Relaxed structures from a DFT study of WOCl2 adsorbed on Si-terminated tetragonal WSi2(112)

They can include metastable forms and reference structures, such as a clean host or a free molecule. Learned potentials proposed many of the starting structures, and made any amorphous part.

A slab (Cl2OSi60W25), relaxed in rev-vdW-DF2 with the first 48 atoms held:
88
Lattice="12.8777 0 0 -3.2607 9.6582 0 0 0 25" pbc="T T F"
Si 3.079 3.092 6
Si 9.518 3.092 6
Si -0.154 6.311 6
Si 6.285 6.311 6
Si 3.051 9.531 6
Si 9.49 9.531 6
Si 5.51 2.3 6.67
Si 11.949 2.3 6.67
Si 2.276 5.519 6.67
Si 8.715 5.519 6.67
Si -0.957 8.739 6.67
Si 5.482 8.739 6.67
W 1.479 1.485 7.322
W 7.918 1.485 7.322
W 4.685 4.705 7.322
W 11.124 4.705 7.322
W 1.451 7.924 7.322
W 7.89 7.924 7.322
Si 3.887 0.671 7.973
Si 10.326 0.671 7.973
Si 0.654 3.89 7.973
Si 7.093 3.89 7.973
Si 3.86 7.109 7.973
Si 10.299 7.109 7.973
Si 3.085 3.098 8.643
Si 9.524 3.098 8.643
Si -0.148 6.317 8.643
Si 6.29 6.317 8.643
Si 3.057 9.537 8.643
Si 9.496 9.537 8.643
W 5.493 2.283 9.294
W 11.932 2.283 9.294
W 2.26 5.503 9.294
W 8.699 5.503 9.294
W -0.973 8.722 9.294
W 5.465 8.722 9.294
Si 1.462 1.468 9.946
Si 7.901 1.468 9.946
Si 4.668 4.688 9.946
Si 11.107 4.688 9.946
Si 1.435 7.907 9.946
Si 7.874 7.907 9.946
Si 3.893 0.676 10.616
Si 10.332 0.676 10.616
Si 0.66 3.896 10.616
Si 7.099 3.896 10.616
Si 3.866 7.115 10.616
Si 10.304 7.115 10.616
W 3.071 3.092 11.281
W 9.513 3.082 11.268
W -0.157 6.284 11.311
W 6.289 6.307 11.286
W 3.044 9.529 11.273
W 9.486 9.546 11.306
Si 5.507 2.304 11.87
Si 11.922 2.314 11.86
Si 2.276 5.502 11.893
Si 8.714 5.506 11.86
Si -0.974 8.744 11.893
Si 5.463 8.736 11.876
Si 11.11 4.648 12.584
Si 1.466 7.915 12.717
Si 7.863 7.878 12.712
Si 1.485 1.46 12.752
Si 7.913 1.46 12.757
Si 4.669 4.673 12.779
W 3.919 0.715 13.181
W 10.344 0.683 13.171
W 0.688 3.946 13.234
W 7.128 3.923 13.19
W 3.882 7.142 13.179
W 10.342 7.098 13.185
Si 3.101 3.071 13.898
Si -0.118 6.324 13.941
Si 6.273 6.277 13.906
Si 9.478 9.323 13.942
Si 3.065 9.485 13.895
Si 9.549 3.065 13.961
Si -0.606 1.908 14.26
Si 5.756 2.203 14.366
Si 2.479 5.478 14.419
Si 8.807 5.461 14.413
Si -0.643 8.63 14.387
Si 5.678 8.669 14.38
W 11.146 4.842 15.107
O -0.38 3.276 15.19
Cl 9.177 5.409 16.636
Cl -0.449 5.777 16.885

A slab (Cl2OSi60W25), relaxed in rev-vdW-DF2 with the first 48 atoms held:
88
Lattice="12.8777 0 0 -3.2607 9.6582 0 0 0 25" pbc="T T F"
Si 3.079 3.092 6
Si 9.518 3.092 6
Si -0.154 6.311 6
Si 6.285 6.311 6
Si 3.051 9.531 6
Si 9.49 9.531 6
Si 5.51 2.3 6.67
Si 11.949 2.3 6.67
Si 2.276 5.519 6.67
Si 8.715 5.519 6.67
Si -0.957 8.739 6.67
Si 5.482 8.739 6.67
W 1.479 1.485 7.322
W 7.918 1.485 7.322
W 4.685 4.705 7.322
W 11.124 4.705 7.322
W 1.451 7.924 7.322
W 7.89 7.924 7.322
Si 3.887 0.671 7.973
Si 10.326 0.671 7.973
Si 0.654 3.89 7.973
Si 7.093 3.89 7.973
Si 3.86 7.109 7.973
Si 10.299 7.109 7.973
Si 3.085 3.098 8.643
Si 9.524 3.098 8.643
Si -0.148 6.317 8.643
Si 6.29 6.317 8.643
Si 3.057 9.537 8.643
Si 9.496 9.537 8.643
W 5.493 2.283 9.294
W 11.932 2.283 9.294
W 2.26 5.503 9.294
W 8.699 5.503 9.294
W -0.973 8.722 9.294
W 5.465 8.722 9.294
Si 1.462 1.468 9.946
Si 7.901 1.468 9.946
Si 4.668 4.688 9.946
Si 11.107 4.688 9.946
Si 1.435 7.907 9.946
Si 7.874 7.907 9.946
Si 3.893 0.676 10.616
Si 10.332 0.676 10.616
Si 0.66 3.896 10.616
Si 7.099 3.896 10.616
Si 3.866 7.115 10.616
Si 10.304 7.115 10.616
W 3.069 3.094 11.282
W 9.514 3.078 11.255
W -0.147 6.285 11.324
W 6.289 6.304 11.292
W 3.045 9.527 11.272
W 9.485 9.553 11.306
Si 5.503 2.306 11.874
Si 11.92 2.315 11.875
Si 2.27 5.501 11.897
Si 8.716 5.5 11.886
Si -0.972 8.745 11.892
Si 5.467 8.73 11.875
Si 11.093 4.665 12.589
Si 7.905 1.443 12.735
Si 1.477 1.466 12.745
Si 1.465 7.909 12.717
Si 7.87 7.877 12.702
Si 4.676 4.675 12.778
W 10.347 7.094 13.148
W 3.918 0.723 13.18
W 10.34 0.689 13.176
W 7.141 3.913 13.187
W 0.654 3.952 13.239
W 3.887 7.143 13.184
Si 9.498 3.028 13.939
Si 3.092 3.067 13.899
Si 6.292 6.283 13.912
Si 9.495 9.31 13.942
Si 3.052 9.471 13.899
Si -0.149 6.343 13.984
Si -0.609 1.887 14.301
Si 5.799 2.172 14.371
Si 2.506 5.456 14.415
Si 8.826 5.457 14.414
Si -0.634 8.646 14.404
Si 5.676 8.674 14.38
W 11.141 4.767 15.15
O -0.313 3.284 15.19
Cl -1.607 6.467 16.775
Cl 10.146 3.409 16.903

A slab (Cl2OSi60W25), relaxed in rev-vdW-DF2 with the first 48 atoms held:
88
Lattice="12.8777 0 0 -3.2607 9.6582 0 0 0 25" pbc="T T F"
Si 3.079 3.092 6
Si 9.518 3.092 6
Si -0.154 6.311 6
Si 6.285 6.311 6
Si 3.051 9.531 6
Si 9.49 9.531 6
Si 5.51 2.3 6.67
Si 11.949 2.3 6.67
Si 2.276 5.519 6.67
Si 8.715 5.519 6.67
Si -0.957 8.739 6.67
Si 5.482 8.739 6.67
W 1.479 1.485 7.322
W 7.918 1.485 7.322
W 4.685 4.705 7.322
W 11.124 4.705 7.322
W 1.451 7.924 7.322
W 7.89 7.924 7.322
Si 3.887 0.671 7.973
Si 10.326 0.671 7.973
Si 0.654 3.89 7.973
Si 7.093 3.89 7.973
Si 3.86 7.109 7.973
Si 10.299 7.109 7.973
Si 3.085 3.098 8.643
Si 9.524 3.098 8.643
Si -0.148 6.317 8.643
Si 6.29 6.317 8.643
Si 3.057 9.537 8.643
Si 9.496 9.537 8.643
W 5.493 2.283 9.294
W 11.932 2.283 9.294
W 2.26 5.503 9.294
W 8.699 5.503 9.294
W -0.973 8.722 9.294
W 5.465 8.722 9.294
Si 1.462 1.468 9.946
Si 7.901 1.468 9.946
Si 4.668 4.688 9.946
Si 11.107 4.688 9.946
Si 1.435 7.907 9.946
Si 7.874 7.907 9.946
Si 3.893 0.676 10.616
Si 10.332 0.676 10.616
Si 0.66 3.896 10.616
Si 7.099 3.896 10.616
Si 3.866 7.115 10.616
Si 10.304 7.115 10.616
W 3.073 3.114 11.306
W 9.511 3.089 11.272
W -0.157 6.298 11.256
W 6.275 6.313 11.282
W 3.059 9.505 11.323
W 9.495 9.523 11.292
Si 5.494 2.306 11.892
Si 11.933 2.292 11.875
Si 2.248 5.534 11.875
Si 8.709 5.525 11.874
Si -0.956 8.72 11.886
Si 5.476 8.721 11.897
Si 1.422 7.886 12.59
Si 1.459 1.439 12.703
Si 7.931 1.47 12.717
Si 4.683 4.685 12.745
Si 11.111 4.663 12.735
Si 7.881 7.894 12.779
W 3.935 0.656 13.147
W 10.353 0.704 13.184
W 0.669 3.908 13.176
W 7.123 3.942 13.18
W 10.347 7.133 13.188
W 3.86 7.172 13.238
Si 3.083 2.873 13.942
Si 9.518 3.033 13.899
Si -0.172 6.249 13.937
Si 6.298 6.286 13.899
Si 9.498 9.502 13.912
Si 3.056 9.562 13.982
Si 2.597 5.109 14.301
Si -0.734 2.234 14.38
Si 5.83 2.206 14.404
Si 9.003 5.391 14.371
Si -0.845 8.676 14.416
Si 5.711 8.676 14.414
O 2.895 6.504 15.19
W 1.471 7.989 15.155
Cl 4.862 0.048 16.766
Cl 0.5 6.652 16.929

A slab (Cl2OSi60W25), relaxed in rev-vdW-DF2 with the first 48 atoms held:
88
Lattice="12.8777 0 0 -3.2607 9.6582 0 0 0 25" pbc="T T F"
Si 3.079 3.092 6
Si 9.518 3.092 6
Si -0.154 6.311 6
Si 6.285 6.311 6
Si 3.051 9.531 6
Si 9.49 9.531 6
Si 5.51 2.3 6.67
Si 11.949 2.3 6.67
Si 2.276 5.519 6.67
Si 8.715 5.519 6.67
Si -0.957 8.739 6.67
Si 5.482 8.739 6.67
W 1.479 1.485 7.322
W 7.918 1.485 7.322
W 4.685 4.705 7.322
W 11.124 4.705 7.322
W 1.451 7.924 7.322
W 7.89 7.924 7.322
Si 3.887 0.671 7.973
Si 10.326 0.671 7.973
Si 0.654 3.89 7.973
Si 7.093 3.89 7.973
Si 3.86 7.109 7.973
Si 10.299 7.109 7.973
Si 3.085 3.098 8.643
Si 9.524 3.098 8.643
Si -0.148 6.317 8.643
Si 6.29 6.317 8.643
Si 3.057 9.537 8.643
Si 9.496 9.537 8.643
W 5.493 2.283 9.294
W 11.932 2.283 9.294
W 2.26 5.503 9.294
W 8.699 5.503 9.294
W -0.973 8.722 9.294
W 5.465 8.722 9.294
Si 1.462 1.468 9.946
Si 7.901 1.468 9.946
Si 4.668 4.688 9.946
Si 11.107 4.688 9.946
Si 1.435 7.907 9.946
Si 7.874 7.907 9.946
Si 3.893 0.676 10.616
Si 10.332 0.676 10.616
Si 0.66 3.896 10.616
Si 7.099 3.896 10.616
Si 3.866 7.115 10.616
Si 10.304 7.115 10.616
W 3.073 3.093 11.269
W 9.517 3.092 11.268
W -0.158 6.304 11.255
W 6.274 6.313 11.274
W 3.045 9.527 11.264
W 9.504 9.527 11.29
Si 5.499 2.291 11.883
Si 11.947 2.295 11.871
Si 2.288 5.497 11.9
Si 8.703 5.516 11.869
Si -0.965 8.731 11.873
Si 5.452 8.735 11.9
Si 1.451 7.907 12.489
Si 7.911 1.486 12.708
Si 11.104 4.666 12.748
Si 1.489 1.439 12.805
Si 4.629 4.71 12.84
Si 7.861 7.898 12.764
W 3.974 0.64 13.216
W 10.362 0.706 13.171
W 0.691 3.902 13.182
W 7.109 3.942 13.176
W 10.308 7.132 13.179
W 3.823 7.196 13.243
Si 9.505 3.048 13.888
Si 3.074 3.059 13.876
Si -0.181 6.283 13.859
Si 6.252 6.306 13.89
Si 9.477 9.494 13.905
Si 5.585 2.341 14.349
Si 3.288 9.657 14.319
Si 12.075 2.296 14.361
Si 8.896 5.446 14.36
Si 5.631 8.728 14.394
Si -0.888 8.615 14.479
Si 2.12 5.606 14.611
W 1.516 8.07 14.928
O 2.676 9.275 15.903
Cl 2.441 5.125 16.652
Cl -0.507 8.409 16.68
